Relaxed structures from a DFT study of interstitial H near the interface of h-BN on monolayer MoS2

They can include metastable forms and reference structures, such as a clean host or a free molecule. Learned potentials proposed many of the starting structures, and made any amorphous part.

A periodic cell (B126HMo26N126S52, charge +1), relaxed in r2SCAN+rVV10:
331
Lattice="11.4384 0 0 0 19.8119 0 0 0 16.3476" pbc="T T T"
S 4.52 0.089 1.519
S 1.44 0.851 1.518
S 9.796 1.615 1.519
S 6.72 2.376 1.52
S 3.643 3.137 1.521
S 0.561 3.901 1.521
S 8.918 4.663 1.521
S 5.843 5.423 1.521
S 2.765 6.186 1.521
S 11.121 6.948 1.521
S 8.041 7.707 1.521
S 4.963 8.467 1.521
S 1.883 9.23 1.521
S 10.241 9.99 1.52
S 7.16 10.75 1.52
S 4.08 11.514 1.52
S 1.001 12.275 1.518
S 9.36 13.037 1.518
S 6.279 13.8 1.519
S 3.2 14.563 1.516
S 0.12 15.324 1.516
S 8.478 16.089 1.516
S 5.399 16.851 1.518
S 2.321 17.613 1.516
S 10.676 18.377 1.516
S 7.597 19.139 1.519
Mo 11.119 0.344 3.073
Mo 8.038 1.104 3.075
Mo 4.961 1.866 3.076
Mo 1.881 2.629 3.077
Mo 10.239 3.392 3.077
Mo 7.16 4.153 3.077
Mo 4.084 4.915 3.078
Mo 1.003 5.678 3.078
Mo 9.36 6.439 3.078
Mo 6.282 7.199 3.078
Mo 3.204 7.962 3.078
Mo 0.123 8.724 3.077
Mo 8.481 9.483 3.077
Mo 5.401 10.245 3.077
Mo 2.321 11.008 3.076
Mo 10.68 11.77 3.075
Mo 7.599 12.53 3.076
Mo 4.519 13.293 3.076
Mo 1.442 14.054 3.072
Mo 9.796 14.817 3.072
Mo 6.718 15.58 3.075
Mo 3.64 16.339 3.072
Mo 0.559 17.105 3.066
Mo 8.915 17.866 3.073
Mo 5.837 18.629 3.074
Mo 2.759 19.394 3.073
S 4.52 0.088 4.63
S 1.44 0.85 4.63
S 9.797 1.613 4.63
S 6.72 2.374 4.632
S 3.643 3.136 4.633
S 0.561 3.901 4.633
S 8.919 4.663 4.633
S 5.843 5.423 4.634
S 2.765 6.186 4.634
S 11.121 6.948 4.633
S 8.041 7.707 4.634
S 4.963 8.468 4.634
S 1.883 9.232 4.633
S 10.241 9.992 4.632
S 7.16 10.751 4.633
S 4.079 11.514 4.632
S 1.002 12.277 4.63
S 9.36 13.038 4.63
S 6.279 13.801 4.631
S 3.199 14.563 4.629
S 0.12 15.323 4.621
S 8.479 16.089 4.629
S 5.399 16.851 4.629
S 2.322 17.613 4.621
S 10.675 18.377 4.623
S 7.597 19.137 4.629
H 0.639 17.029 6.572
N 0.64 17.028 7.614
N 7.182 4.763 7.948
B 7.454 6.179 7.939
B 5.002 6.651 7.949
N 6.364 7.122 7.926
B 6.637 8.537 7.949
B 1.779 16.041 7.889
B 10.657 16.534 7.899
B 0.926 18.507 7.899
B 5 0.05 7.976
N 8.814 0.043 7.97
B 2.554 0.536 8.017
N 6.361 0.516 7.961
B 0.1 1.008 8.035
N 3.912 0.992 8.006
B 9.086 1.466 7.994
B 6.635 1.935 7.966
N 10.448 1.935 8.041
B 4.185 2.412 8.01
N 7.998 2.403 7.976
N 5.546 2.877 7.975
N 3.095 3.351 8.047
B 8.271 3.822 7.979
B 5.819 4.294 7.963
N 9.632 4.292 8.015
B 3.368 4.767 8.018
B 0.917 5.239 8.046
N 4.729 5.235 7.971
N 2.278 5.708 8.028
B 9.905 5.709 7.996
N 11.266 6.179 8.016
N 8.816 6.65 7.952
B 2.551 7.122 7.985
B 0.1 7.594 7.98
N 3.913 7.593 7.956
N 1.461 8.065 7.972
B 9.088 8.066 7.953
N 10.449 8.538 7.958
B 4.186 9.007 7.961
N 7.999 9.01 7.956
B 1.735 9.479 7.958
N 5.548 9.48 7.97
N 3.097 9.951 7.965
B 10.721 9.951 7.961
N 0.645 10.425 7.953
B 8.27 10.423 7.995
B 5.82 10.891 8.017
N 9.632 10.898 7.988
B 3.372 11.361 7.995
N 7.181 11.366 8.039
B 0.918 11.835 7.967
N 4.731 11.836 8.035
N 2.28 12.308 7.987
B 9.9 12.307 8.007
N 11.265 12.785 7.976
B 2.561 13.71 7.998
B 0.096 14.187 7.961
N 3.913 14.193 8.037
N 1.463 14.666 7.95
B 9.07 14.659 8.04
N 10.442 15.14 7.975
B 4.194 15.6 8.024
N 5.544 16.08 8.045
N 3.095 16.551 7.96
B 8.251 17.022 8.012
B 5.813 17.495 8.005
N 9.624 17.497 7.961
B 3.372 17.973 7.958
N 7.173 17.968 7.996
N 4.723 18.441 7.974
N 2.276 18.919 7.962
B 9.895 18.921 7.961
B 7.447 19.386 7.97
N 11.265 19.391 7.973
N 1.461 1.465 8.055
B 1.735 2.886 8.067
B 10.722 3.355 8.051
N 0.644 3.822 8.077
B 7.449 12.776 8.068
B 5.005 13.245 8.059
N 8.812 13.252 8.057
N 6.362 13.722 8.088
B 6.63 15.133 8.07
N 7.992 15.61 8.054
N 0.099 14.196 11.244
B 1.461 14.665 11.248
B 10.448 15.137 11.249
N 1.734 16.083 11.23
N 10.722 16.555 11.23
B 0.644 17.026 11.243
B 9.63 17.499 11.249
N 3.368 17.97 11.246
N 0.917 18.441 11.23
B 2.28 18.915 11.249
N 9.904 18.913 11.244
B 11.265 19.387 11.248
N 5.002 0.044 11.259
B 8.813 0.046 11.258
N 2.551 0.516 11.252
B 6.364 0.518 11.263
N 0.099 0.987 11.251
B 3.913 0.989 11.261
B 1.461 1.461 11.258
N 9.086 1.46 11.257
N 6.635 1.931 11.26
B 10.448 1.933 11.26
N 4.184 2.403 11.26
B 7.997 2.404 11.261
N 1.733 2.874 11.259
B 5.546 2.876 11.262
B 3.095 3.347 11.262
N 10.72 3.346 11.259
B 0.643 3.819 11.261
N 8.269 3.818 11.259
N 5.818 4.29 11.259
B 9.631 4.29 11.26
N 3.367 4.761 11.259
B 7.18 4.762 11.26
N 0.916 5.233 11.258
B 4.729 5.234 11.259
B 2.278 5.705 11.259
N 9.903 5.705 11.258
N 7.452 6.176 11.257
B 11.265 6.177 11.259
N 5.001 6.648 11.257
B 8.814 6.648 11.258
N 2.55 7.12 11.257
B 6.363 7.12 11.258
N 0.099 7.591 11.257
B 3.912 7.591 11.259
B 1.46 8.062 11.258
N 9.086 8.063 11.257
N 6.635 8.535 11.258
B 10.448 8.534 11.258
N 4.184 9.007 11.258
B 7.997 9.006 11.259
N 1.733 9.478 11.257
B 5.546 9.478 11.26
B 3.095 9.949 11.26
N 10.72 9.95 11.257
B 0.643 10.42 11.259
N 8.269 10.421 11.259
N 5.818 10.893 11.261
B 9.631 10.892 11.26
N 3.367 11.365 11.259
B 7.18 11.364 11.263
N 0.916 11.837 11.255
B 4.729 11.836 11.264
B 2.278 12.307 11.259
N 9.904 12.308 11.257
N 7.453 12.78 11.262
B 11.265 12.778 11.256
N 5.001 13.252 11.262
B 8.814 13.25 11.262
N 2.55 13.724 11.252
B 6.364 13.723 11.267
B 3.913 14.194 11.261
N 9.087 14.668 11.254
N 6.636 15.14 11.263
N 4.185 15.611 11.255
B 7.997 15.611 11.262
B 5.547 16.083 11.265
B 3.097 16.554 11.25
N 8.27 17.027 11.254
N 5.819 17.498 11.26
B 7.181 17.971 11.262
B 4.731 18.442 11.26
N 7.453 19.385 11.258
N 0.644 3.817 14.441
N 6.363 13.723 14.441
B 5.001 0.044 14.547
N 8.815 0.043 14.544
B 2.55 0.517 14.513
B 0.1 0.988 14.494
N 3.912 0.988 14.522
N 1.461 1.46 14.473
B 9.088 1.459 14.525
N 10.45 1.931 14.484
B 4.184 2.404 14.512
N 7.998 2.402 14.541
B 1.733 2.875 14.457
N 5.546 2.874 14.542
N 3.095 3.346 14.473
B 10.722 3.346 14.47
B 8.271 3.817 14.537
N 9.633 4.288 14.5
B 3.367 4.761 14.497
B 0.916 5.232 14.469
N 4.728 5.232 14.542
N 2.277 5.704 14.485
B 9.905 5.703 14.517
N 11.266 6.175 14.495
B 2.55 7.118 14.526
B 0.099 7.59 14.53
N 1.461 8.062 14.538
N 5.547 9.479 14.543
N 3.096 9.95 14.549
B 10.72 9.95 14.549
B 8.27 10.422 14.518
B 5.82 10.893 14.5
N 9.631 10.894 14.524
B 3.369 11.364 14.526
N 7.181 11.365 14.478
B 0.917 11.836 14.549
N 4.73 11.836 14.486
N 2.279 12.308 14.537
B 9.903 12.308 14.51
B 7.453 12.78 14.458
N 11.265 12.78 14.536
B 5.003 13.251 14.47
N 8.814 13.252 14.47
B 2.552 13.722 14.531
B 0.099 14.194 14.544
N 3.913 14.194 14.495
B 9.086 14.666 14.491
B 6.635 15.137 14.466
N 10.447 15.138 14.531
B 4.185 15.608 14.512
N 7.996 15.609 14.479
N 5.546 16.081 14.491
N 3.096 16.552 14.55
B 8.269 17.024 14.521
B 5.818 17.495 14.527
N 9.631 17.497 14.544
N 7.18 17.968 14.534
N 4.729 18.44 14.547
N 2.278 18.913 14.545
B 9.904 18.912 14.544
N 11.266 19.385 14.532
N 6.363 0.515 14.558
B 6.636 1.931 14.552
B 5.818 4.289 14.552
N 7.181 4.76 14.565
B 7.453 6.176 14.573
B 5.001 6.647 14.563
N 8.816 6.647 14.559
N 6.363 7.119 14.585
N 3.912 7.591 14.555
B 9.087 8.062 14.558
B 6.636 8.535 14.563
N 10.449 8.534 14.551
B 4.185 9.006 14.551
N 7.998 9.007 14.555
B 1.734 9.477 14.554
N 0.644 10.421 14.559
N 1.461 14.666 14.555
B 1.734 16.081 14.562
B 10.72 16.553 14.552
N 0.644 17.025 14.57
B 3.368 17.969 14.551
B 0.917 18.441 14.553
B 7.453 19.384 14.552

A periodic cell (B126HMo26N126S52, charge +1), relaxed in r2SCAN+rVV10:
331
Lattice="11.4384 0 0 0 19.8119 0 0 0 16.3476" pbc="T T T"
S 2.017 0.085 1.506
S 10.375 0.841 1.511
S 7.299 1.603 1.512
S 4.22 2.368 1.514
S 1.14 3.127 1.514
S 9.499 3.886 1.515
S 6.418 4.65 1.516
S 3.339 5.412 1.517
S 0.262 6.172 1.517
S 8.62 6.935 1.517
S 5.538 7.697 1.517
S 2.461 8.458 1.516
S 10.821 9.22 1.516
S 7.74 9.981 1.516
S 4.66 10.739 1.514
S 1.579 11.501 1.512
S 9.937 12.264 1.513
S 6.86 13.024 1.512
S 3.78 13.781 1.506
S 0.692 14.547 1.505
S 9.055 15.313 1.51
S 5.984 16.074 1.505
S 2.897 16.84 1.507
S 11.248 17.605 1.504
S 8.177 18.366 1.508
S 5.103 19.133 1.506
Mo 8.617 0.33 3.067
Mo 5.54 1.095 3.067
Mo 2.459 1.857 3.068
Mo 10.818 2.616 3.07
Mo 7.739 3.378 3.071
Mo 4.659 4.142 3.072
Mo 1.58 4.903 3.072
Mo 9.94 5.664 3.073
Mo 6.859 6.427 3.073
Mo 3.779 7.19 3.073
Mo 0.702 7.951 3.073
Mo 9.061 8.713 3.073
Mo 5.979 9.474 3.072
Mo 2.9 10.235 3.071
Mo 11.259 10.998 3.07
Mo 8.179 11.758 3.071
Mo 5.099 12.517 3.068
Mo 2.018 13.281 3.064
Mo 10.375 14.043 3.066
Mo 7.298 14.805 3.066
Mo 4.225 15.56 3.057
Mo 1.126 16.328 3.057
Mo 9.493 17.094 3.064
Mo 6.417 17.855 3.062
Mo 3.34 18.629 3.058
Mo 0.257 19.381 3.063
S 2.017 0.08 4.618
S 10.377 0.836 4.622
S 7.299 1.599 4.625
S 4.219 2.364 4.625
S 1.14 3.124 4.626
S 9.499 3.883 4.627
S 6.418 4.648 4.628
S 3.339 5.411 4.628
S 0.263 6.172 4.629
S 8.62 6.934 4.629
S 5.538 7.698 4.629
S 2.461 8.46 4.629
S 10.822 9.222 4.628
S 7.74 9.983 4.628
S 4.659 10.743 4.627
S 1.58 11.507 4.624
S 9.938 12.268 4.625
S 6.859 13.027 4.624
S 3.779 13.787 4.618
S 0.695 14.551 4.618
S 9.055 15.315 4.621
S 5.98 16.075 4.617
S 2.897 16.839 4.588
S 11.251 17.602 4.617
S 8.175 18.363 4.62
S 5.1 19.129 4.618
H 2.91 16.798 6.704
N 2.91 16.795 7.767
N 8.63 0.285 7.934
N 3.73 7.833 7.946
B 4.003 9.246 7.942
B 1.55 9.719 7.944
N 2.913 10.193 7.927
B 4.822 0.303 8.001
B 2.367 0.776 8.001
N 6.18 0.76 7.967
N 3.729 1.233 7.988
B 11.353 1.234 7.963
N 1.277 1.704 7.972
B 8.903 1.705 7.951
B 6.455 2.18 7.965
N 10.266 2.173 7.958
N 7.816 2.647 7.969
B 4.003 2.654 7.963
B 1.55 3.124 7.962
N 5.365 3.119 7.966
N 2.912 3.591 7.951
B 10.538 3.592 7.988
N 0.461 4.063 7.978
B 8.089 4.064 8.009
B 5.639 4.536 7.986
N 9.45 4.533 8.026
B 3.186 5.008 7.955
N 7 5.004 8.024
B 0.733 5.479 7.987
N 4.548 5.476 7.97
N 2.095 5.949 7.959
B 9.722 5.948 8.044
B 7.272 6.419 8.041
N 11.083 6.42 8.024
B 4.821 6.891 7.977
B 2.368 7.363 7.953
N 6.182 7.36 8.016
B 11.355 7.834 8.004
N 1.278 8.306 7.959
B 8.905 8.303 8.04
B 6.455 8.773 8
N 10.266 8.776 8.019
N 7.815 9.245 8.018
N 5.365 9.717 7.959
B 10.537 10.188 7.981
N 0.461 10.664 7.953
B 8.087 10.657 7.984
B 5.639 11.128 7.961
N 9.448 11.132 7.973
B 3.186 11.602 7.953
N 6.998 11.603 7.965
B 0.731 12.074 7.964
N 4.548 12.076 7.967
B 9.717 12.543 7.965
N 2.096 12.553 7.97
B 7.272 13.013 7.969
N 11.08 13.019 7.976
B 4.828 13.479 8.005
N 8.63 13.49 7.96
B 2.365 13.955 8.011
N 6.181 13.962 7.996
N 3.731 14.433 8.032
B 11.34 14.426 8.006
N 1.273 14.906 8.032
B 8.899 14.902 7.975
B 6.462 15.369 8.011
N 10.262 15.378 7.994
B 4.046 15.81 8.007
N 7.813 15.85 7.984
B 1.49 16.302 8.004
N 5.364 16.321 8.034
B 10.52 16.791 8.002
N 0.454 17.265 8.025
B 8.082 17.265 7.973
B 5.639 17.742 8.011
N 9.442 17.737 7.968
N 6.99 18.209 7.973
B 3.193 18.272 8.003
B 0.725 18.688 8.004
N 4.544 18.688 8.028
N 2.093 19.159 8.026
B 9.716 19.154 7.953
B 7.268 19.63 7.956
N 11.082 19.623 7.965
N 8.633 6.89 8.065
N 4.818 0.284 11.243
N 2.367 0.756 11.242
B 3.729 1.229 11.249
B 2.094 12.546 11.25
N 4.818 13.492 11.243
N 2.367 13.963 11.234
B 3.729 14.433 11.237
N 11.354 14.435 11.243
B 1.277 14.905 11.237
N 6.452 15.379 11.244
N 4.001 15.851 11.215
N 1.55 16.323 11.214
B 5.365 16.323 11.239
B 2.912 16.794 11.23
N 10.537 16.794 11.244
B 0.459 17.267 11.238
N 5.636 17.738 11.236
N 3.184 18.209 11.214
N 0.733 18.681 11.235
B 4.548 18.683 11.237
B 2.094 19.155 11.237
B 8.631 0.286 11.256
B 6.181 0.758 11.253
N 11.354 1.228 11.251
B 1.277 1.701 11.252
N 8.903 1.699 11.254
N 6.452 2.171 11.254
B 10.264 2.173 11.255
N 4 2.642 11.251
B 7.814 2.644 11.256
N 1.55 3.114 11.252
B 5.362 3.115 11.255
B 2.911 3.587 11.254
N 10.537 3.586 11.253
B 0.46 4.059 11.255
N 8.085 4.057 11.253
N 5.634 4.529 11.253
B 9.447 4.53 11.254
N 3.183 5.001 11.253
B 6.996 5.002 11.254
N 0.732 5.473 11.253
B 4.545 5.473 11.254
B 2.094 5.944 11.254
N 9.72 5.944 11.252
N 7.268 6.416 11.252
B 11.081 6.416 11.254
N 4.817 6.888 11.252
B 8.63 6.888 11.254
N 2.366 7.359 11.252
B 6.179 7.359 11.254
B 3.728 7.83 11.254
N 11.354 7.831 11.252
B 1.277 8.302 11.254
N 8.903 8.303 11.253
N 6.451 8.775 11.253
B 10.264 8.774 11.255
N 4 9.246 11.253
B 7.813 9.246 11.255
N 1.549 9.718 11.253
B 5.362 9.717 11.255
B 2.911 10.188 11.254
N 10.537 10.19 11.254
B 0.46 10.66 11.255
N 8.086 10.662 11.255
N 5.635 11.133 11.254
B 9.447 11.132 11.257
N 3.184 11.605 11.25
B 6.997 11.604 11.257
N 0.733 12.077 11.251
B 4.546 12.075 11.253
N 9.72 12.549 11.255
N 7.269 13.021 11.254
B 11.081 13.018 11.254
B 8.631 13.491 11.257
B 6.181 13.962 11.251
N 8.903 14.908 11.254
B 10.265 15.379 11.252
B 7.815 15.851 11.255
N 8.086 17.266 11.252
B 9.448 17.739 11.254
B 6.998 18.211 11.252
N 9.72 19.153 11.252
N 7.269 19.625 11.252
B 11.081 19.627 11.251
N 8.631 6.887 14.437
B 4 15.85 14.443
B 1.55 16.321 14.447
N 2.911 16.793 14.416
B 3.183 18.208 14.449
B 4.817 0.282 14.516
B 2.366 0.754 14.515
N 6.178 0.754 14.547
N 3.728 1.226 14.526
B 11.354 1.227 14.545
N 1.277 1.698 14.54
B 6.452 2.171 14.544
N 10.265 2.171 14.547
B 4.001 2.642 14.546
N 7.814 2.643 14.536
B 1.549 3.114 14.545
N 5.363 3.114 14.54
B 10.537 3.587 14.516
N 0.46 4.058 14.525
B 8.087 4.058 14.494
B 5.636 4.529 14.518
N 9.448 4.529 14.476
B 3.184 5.001 14.548
N 6.997 5 14.478
B 0.732 5.473 14.515
N 4.547 5.472 14.531
N 2.094 5.944 14.542
B 9.72 5.944 14.458
B 7.27 6.415 14.461
N 11.081 6.416 14.477
B 4.819 6.887 14.525
B 2.366 7.359 14.55
N 6.18 7.358 14.486
B 11.353 7.83 14.499
N 1.276 8.302 14.543
B 8.903 8.301 14.463
B 6.452 8.773 14.504
N 10.264 8.774 14.484
N 7.814 9.245 14.485
N 5.363 9.716 14.546
B 10.536 10.188 14.523
B 8.086 10.659 14.522
B 5.635 11.132 14.548
N 9.447 11.132 14.532
N 6.997 11.604 14.543
B 0.733 12.076 14.543
N 4.546 12.077 14.546
N 2.095 12.549 14.532
B 9.72 12.546 14.546
B 7.268 13.019 14.544
N 11.082 13.02 14.537
B 4.817 13.492 14.51
B 2.367 13.963 14.485
N 6.179 13.964 14.519
N 3.729 14.435 14.463
B 11.355 14.434 14.51
N 1.278 14.906 14.464
B 8.903 14.906 14.542
B 6.451 15.378 14.507
N 10.266 15.378 14.523
N 7.813 15.85 14.534
N 5.362 16.322 14.463
B 10.538 16.792 14.516
N 0.461 17.264 14.472
B 8.085 17.265 14.542
B 5.634 17.736 14.487
N 9.448 17.736 14.548
N 6.995 18.208 14.534
B 0.733 18.679 14.493
N 4.544 18.679 14.47
N 2.094 19.15 14.471
N 11.082 19.622 14.539
N 8.63 0.283 14.575
B 8.903 1.699 14.556
N 2.911 3.585 14.554
N 3.729 7.83 14.557
B 4.001 9.245 14.563
B 1.549 9.717 14.56
N 2.911 10.189 14.578
N 0.459 10.661 14.551
B 3.184 11.604 14.555
N 8.63 13.491 14.552
B 9.72 19.151 14.557
B 7.268 19.623 14.555

A periodic cell (B126HMo26N126S52, net moment 1 μB), relaxed in r2SCAN+rVV10:
331
Lattice="11.4384 0 0 0 19.8119 0 0 0 16.3476" pbc="T T T"
S 2.417 0.148 1.521
S 10.773 0.908 1.522
S 7.693 1.666 1.523
S 4.614 2.429 1.524
S 1.534 3.191 1.525
S 9.894 3.95 1.526
S 6.813 4.711 1.527
S 3.732 5.475 1.527
S 0.655 6.235 1.527
S 9.016 6.997 1.527
S 5.934 7.759 1.528
S 2.854 8.518 1.527
S 11.215 9.28 1.526
S 8.135 10.042 1.526
S 5.056 10.802 1.526
S 1.976 11.559 1.521
S 10.329 12.324 1.52
S 7.253 13.09 1.524
S 4.18 13.85 1.519
S 1.094 14.614 1.522
S 9.446 15.381 1.517
S 6.374 16.144 1.519
S 3.301 16.911 1.515
S 0.212 17.677 1.515
S 8.571 18.434 1.519
S 5.496 19.196 1.52
Mo 9.013 0.397 3.075
Mo 5.935 1.159 3.076
Mo 2.855 1.922 3.077
Mo 11.214 2.682 3.078
Mo 8.134 3.442 3.079
Mo 5.054 4.205 3.08
Mo 1.974 4.967 3.08
Mo 10.335 5.727 3.081
Mo 7.255 6.489 3.081
Mo 4.174 7.251 3.081
Mo 1.096 8.012 3.08
Mo 9.456 8.774 3.08
Mo 6.375 9.535 3.081
Mo 3.296 10.295 3.079
Mo 0.216 11.059 3.076
Mo 8.573 11.82 3.077
Mo 5.496 12.582 3.076
Mo 2.424 13.336 3.07
Mo 10.76 14.106 3.068
Mo 7.691 14.873 3.073
Mo 4.616 15.634 3.07
Mo 1.538 16.411 3.063
Mo 9.891 17.162 3.069
Mo 6.814 17.923 3.072
Mo 3.738 18.688 3.072
Mo 0.656 19.451 3.073
S 2.416 0.144 4.627
S 10.773 0.904 4.628
S 7.694 1.662 4.63
S 4.614 2.425 4.631
S 1.534 3.188 4.632
S 9.895 3.948 4.633
S 6.814 4.709 4.634
S 3.732 5.473 4.634
S 0.655 6.235 4.634
S 9.017 6.997 4.634
S 5.934 7.759 4.635
S 2.854 8.52 4.634
S 11.215 9.284 4.632
S 8.136 10.045 4.632
S 5.055 10.806 4.631
S 1.976 11.564 4.627
S 10.331 12.329 4.626
S 7.253 13.093 4.628
S 4.178 13.854 4.624
S 1.094 14.621 4.594
S 9.447 15.383 4.622
S 6.372 16.144 4.624
S 3.298 16.908 4.62
S 0.213 17.672 4.62
S 8.572 18.43 4.624
S 5.496 19.192 4.627
H 1.145 14.871 6.675
N 1.151 14.888 7.745
N 8.507 0.262 7.947
N 6.057 0.736 7.947
N 1.154 8.282 7.943
B 1.427 9.691 7.948
N 6.871 18.186 7.941
B 7.144 19.605 7.939
B 4.695 0.269 7.958
B 2.244 0.743 7.971
N 3.605 1.208 7.962
B 11.23 1.213 7.964
N 1.153 1.68 7.957
B 8.779 1.681 7.965
B 6.33 2.153 7.98
N 10.14 2.152 7.965
B 3.879 2.626 7.973
N 7.691 2.623 7.996
B 1.427 3.097 7.952
N 5.241 3.094 8.004
N 2.789 3.566 7.968
B 10.413 3.569 7.975
N 0.337 4.038 7.959
B 7.963 4.038 8.029
B 5.514 4.509 8.037
N 9.324 4.51 8.019
B 3.062 4.981 7.985
B 0.609 5.453 7.962
N 4.424 5.45 8.032
N 1.972 5.923 7.966
B 9.596 5.924 8.016
N 10.957 6.396 7.98
B 4.696 6.863 8.03
N 8.507 6.866 8.049
B 2.245 7.336 7.963
N 3.606 7.807 7.992
B 11.23 7.808 7.962
B 8.778 8.278 8.012
B 6.328 8.747 8.022
N 10.14 8.753 7.975
B 3.88 9.217 7.98
N 7.688 9.222 8.012
N 5.239 9.692 7.995
N 2.789 10.165 7.964
B 10.41 10.164 7.963
N 0.336 10.642 7.953
B 7.958 10.632 7.981
B 5.513 11.102 7.976
N 9.321 11.109 7.977
B 3.069 11.568 7.984
N 6.871 11.58 7.971
B 0.606 12.045 7.978
N 4.422 12.052 7.985
N 1.972 12.524 7.997
B 9.581 12.516 7.992
B 7.14 12.991 7.971
N 10.953 12.997 8.005
B 4.702 13.459 7.996
N 8.503 13.467 7.99
B 2.286 13.902 7.979
N 6.054 13.939 7.98
N 3.604 14.411 8.02
B 11.17 14.393 7.986
B 8.761 14.88 8.003
B 6.323 15.354 7.975
N 10.134 15.355 8.03
B 3.88 15.832 8.009
N 7.684 15.827 7.98
N 5.231 16.299 7.982
B 1.434 16.361 7.997
N 2.785 16.777 8.036
B 10.405 16.778 8.017
N 0.335 17.248 8.044
B 7.957 17.244 7.964
B 5.509 17.719 7.963
N 9.324 17.712 7.985
B 3.063 18.204 8.015
B 0.608 18.677 8.022
N 4.421 18.662 7.978
N 1.969 19.134 8.013
B 9.595 19.135 7.97
N 10.956 19.605 7.991
N 6.874 4.98 8.067
B 7.146 6.393 8.064
N 6.056 7.336 8.059
N 3.06 11.587 11.249
N 0.609 12.058 11.24
B 1.971 12.528 11.242
N 9.597 12.531 11.249
B 10.958 13 11.242
N 4.695 13.474 11.248
N 2.244 13.946 11.219
B 3.607 14.418 11.241
N 11.231 14.417 11.218
B 1.154 14.889 11.233
N 8.78 14.889 11.246
B 10.14 15.362 11.24
N 3.878 15.833 11.237
N 1.427 16.304 11.217
B 2.79 16.778 11.239
N 10.414 16.776 11.236
B 0.336 17.25 11.238
N 3.061 18.191 11.243
N 0.609 18.663 11.242
B 1.971 19.136 11.25
N 4.694 0.266 11.255
B 8.507 0.267 11.257
N 2.243 0.737 11.253
B 6.056 0.739 11.258
B 3.605 1.21 11.257
N 11.23 1.209 11.254
B 1.153 1.682 11.257
N 8.779 1.681 11.257
N 6.328 2.152 11.257
B 10.141 2.153 11.258
N 3.877 2.624 11.257
B 7.69 2.625 11.259
N 1.426 3.096 11.257
B 5.239 3.096 11.259
B 2.787 3.568 11.259
N 10.413 3.567 11.257
B 0.336 4.039 11.259
N 7.962 4.039 11.258
N 5.511 4.511 11.258
B 9.324 4.511 11.259
N 3.059 4.982 11.259
B 6.872 4.983 11.26
N 0.609 5.454 11.259
B 4.421 5.454 11.26
B 1.97 5.925 11.261
N 9.596 5.926 11.259
N 7.145 6.398 11.26
B 10.957 6.397 11.261
N 4.694 6.87 11.261
B 8.507 6.869 11.262
N 2.243 7.341 11.261
B 6.055 7.34 11.263
B 3.605 7.812 11.263
N 11.23 7.813 11.26
B 1.153 8.283 11.262
N 8.779 8.285 11.261
N 6.328 8.757 11.263
B 10.141 8.755 11.262
N 3.877 9.228 11.261
B 7.69 9.227 11.264
N 1.426 9.7 11.257
B 5.239 9.699 11.264
B 2.788 10.17 11.259
N 10.414 10.172 11.258
B 0.337 10.641 11.256
N 7.963 10.644 11.262
N 5.512 11.116 11.261
B 9.324 11.114 11.26
B 6.873 11.586 11.264
B 4.423 12.057 11.257
N 7.146 13.002 11.258
B 8.507 13.473 11.255
B 6.057 13.946 11.258
N 6.329 15.361 11.254
B 7.69 15.834 11.255
B 5.241 16.305 11.253
N 7.963 17.248 11.252
N 5.512 17.719 11.252
B 9.323 17.721 11.251
B 6.873 18.193 11.257
B 4.423 18.664 11.254
N 9.596 19.134 11.251
N 7.145 19.606 11.256
B 10.958 19.608 11.253
N 6.874 4.984 14.447
N 1.154 14.89 14.426
B 1.426 16.305 14.436
N 0.337 17.247 14.441
B 2.243 0.738 14.54
N 3.605 1.21 14.548
B 11.231 1.21 14.547
B 8.78 1.683 14.545
B 6.329 2.155 14.531
N 10.141 2.154 14.545
B 3.879 2.626 14.538
N 7.691 2.626 14.515
N 5.24 3.098 14.507
N 2.789 3.569 14.543
B 10.413 3.57 14.536
B 7.963 4.042 14.484
B 5.513 4.512 14.477
N 9.324 4.513 14.493
B 3.062 4.984 14.529
N 4.423 5.455 14.483
N 1.972 5.927 14.549
B 9.596 5.928 14.499
B 7.146 6.399 14.454
N 10.957 6.399 14.536
B 4.696 6.87 14.489
N 8.507 6.871 14.468
N 6.056 7.341 14.459
N 3.606 7.813 14.528
B 8.779 8.284 14.508
B 6.328 8.756 14.5
N 10.14 8.757 14.544
B 3.878 9.228 14.545
N 7.69 9.228 14.509
N 5.239 9.7 14.528
B 7.962 10.643 14.544
B 5.511 11.115 14.55
N 9.324 11.116 14.549
B 3.06 11.588 14.543
B 0.61 12.06 14.525
N 4.422 12.06 14.542
N 1.971 12.532 14.506
B 9.597 12.531 14.533
N 10.959 13.003 14.497
B 4.694 13.475 14.529
N 8.508 13.475 14.535
B 2.243 13.947 14.471
N 6.056 13.947 14.544
N 3.605 14.419 14.479
B 11.231 14.418 14.463
B 8.781 14.889 14.518
B 6.328 15.361 14.542
N 10.142 15.361 14.467
B 3.877 15.834 14.486
N 7.691 15.833 14.538
N 5.238 16.305 14.524
N 2.787 16.776 14.45
B 10.414 16.776 14.474
B 7.963 17.248 14.546
B 5.511 17.72 14.548
N 9.325 17.718 14.517
B 3.059 18.191 14.496
B 0.609 18.663 14.488
N 4.421 18.663 14.536
N 1.97 19.134 14.498
B 9.597 19.135 14.537
N 10.959 19.605 14.521
B 4.694 0.267 14.555
N 8.508 0.266 14.561
N 6.057 0.739 14.563
N 1.154 1.681 14.553
B 1.427 3.097 14.558
N 0.337 4.041 14.552
B 0.609 5.456 14.552
B 2.244 7.341 14.556
B 11.23 7.813 14.557
N 1.154 8.285 14.576
B 1.427 9.7 14.574
N 2.789 10.173 14.564
B 10.413 10.172 14.558
N 0.337 10.645 14.563
N 6.873 11.587 14.554
B 7.146 13.002 14.555
N 6.873 18.191 14.569
B 7.146 19.607 14.571
